Relaxed structures: P42/nmc Zn3P2(100) on I-42d ZnSnP2(110)

1 cell of Zn3P2(100) on 2 of ZnSnP2(110), with [010] along [1-10]; the film is strained by −0.2% and −0.4% in the plane and +0.2% along its normal. The learned potential PET-MAD placed the film on the substrate, for up to three pairs of terminations. DFT then relaxed up to 6 Å on each side of the interface, with the rest of the substrate held and the rest of the film rigid, and the same atoms of each slab alone.

The strained slab of P42/nmc Zn3P2(100) alone (48 P and 72 Zn atoms), relaxed in r2SCAN+rVV10:
120
Lattice="4.5909 6.5062 0 -9.2205 6.5062 0 0 0 38.4" pbc="T T F"
P -0.973 0.824 7.049
P 1.173 3.863 7.054
Zn -7.956 8.028 7.273
Zn 1.685 6.098 7.436
Zn -0.898 3.047 7.761
P 0.199 7.142 8.988
P -6.713 7.153 9.009
P -4.42 10.407 8.969
Zn 2.329 3.741 9.066
Zn 4.122 6.282 9.061
P -2.317 4.041 9.244
Zn -6.952 4.953 9.484
Zn -4.72 8.113 9.48
Zn -1.761 6.204 9.566
Zn 0.418 9.303 9.566
Zn 1.431 6.279 10.804
Zn -0.928 3.067 10.887
Zn -7.699 7.845 11.08
Zn -3.676 9.874 11.138
P -0.974 0.697 11.22
P 1.284 3.908 11.22
P -3.329 7.237 11.15
P -1.067 10.45 11.153
Zn -3.487 4.874 11.459
Zn -1.231 8.162 11.648
Zn -2.311 1.672 13.19
P -2.182 3.98 13.192
Zn -6.527 4.867 13.195
Zn -0.058 4.894 13.192
P -6.8 7.199 13.194
P 0.189 7.192 13.193
Zn -4.5 7.677 13.195
Zn -6.75 9.919 13.194
P -4.452 10.413 13.193
Zn -4.746 12.739 13.191
Zn -3.495 4.869 14.925
Zn -1.121 8.079 14.925
P 1.233 3.931 15.177
P -3.327 7.22 15.218
P 3.571 7.213 15.173
Zn -7.788 7.887 15.174
Zn -3.524 9.769 15.218
P -1.073 10.447 15.217
Zn -0.974 3.076 15.464
Zn 1.404 6.283 15.471
Zn 2.406 3.474 17.201
P -2.277 3.968 17.2
Zn -6.575 4.916 17.199
Zn -2.03 6.265 17.204
Zn 4.432 6.287 17.195
P -6.861 7.244 17.198
P 0.093 7.182 17.2
Zn -4.568 7.744 17.197
Zn 0.221 9.491 17.203
P -4.512 10.46 17.198
Zn -0.974 3.075 18.935
Zn 1.399 6.284 18.931
P 1.232 3.931 19.222
P -3.331 7.222 19.18
P 3.572 7.21 19.217
Zn -7.789 7.887 19.224
Zn -3.527 9.771 19.179
P -1.074 10.449 19.183
Zn -3.5 4.873 19.477
Zn -1.125 8.08 19.474
Zn -2.311 1.672 21.201
P -2.182 3.98 21.203
Zn -6.527 4.867 21.206
Zn -0.058 4.894 21.203
P -6.8 7.199 21.204
P 0.189 7.192 21.203
Zn -4.5 7.677 21.206
Zn -6.75 9.919 21.205
P -4.452 10.413 21.204
Zn -4.746 12.739 21.201
Zn -3.495 4.869 22.935
Zn -1.121 8.079 22.936
P 1.233 3.931 23.188
P -3.327 7.22 23.228
P 3.571 7.213 23.184
Zn -7.788 7.887 23.184
Zn -3.524 9.769 23.228
P -1.073 10.447 23.228
Zn -0.974 3.076 23.474
Zn 1.404 6.283 23.482
Zn 2.406 3.474 25.211
P -2.277 3.968 25.211
Zn -6.575 4.916 25.21
Zn -2.03 6.265 25.215
Zn 4.432 6.287 25.206
P -6.861 7.244 25.209
P 0.093 7.182 25.21
Zn -4.568 7.744 25.207
Zn 0.221 9.491 25.214
P -4.512 10.46 25.208
Zn -0.855 2.99 26.741
Zn 1.406 6.27 26.925
P -3.372 7.25 27.164
P -1.122 10.448 27.165
P 1.232 3.911 27.27
P 3.571 7.217 27.262
Zn -7.636 7.787 27.254
Zn -3.615 9.808 27.328
Zn -1.148 8.073 27.48
Zn -3.539 4.882 27.582
Zn -2.519 1.864 28.805
Zn -0.354 4.946 28.807
Zn -6.582 9.543 28.93
Zn -4.353 12.698 28.919
P 0.229 7.105 29.137
Zn -6.253 4.867 29.298
Zn -4.435 7.432 29.291
P -2.315 4.022 29.405
P -6.89 7.25 29.422
P -4.588 10.5 29.412
Zn -1.188 8.099 30.612
Zn -3.81 5.071 30.969
Zn -3.359 9.625 31.163
P -3.263 7.29 31.287
P -1.125 10.323 31.294
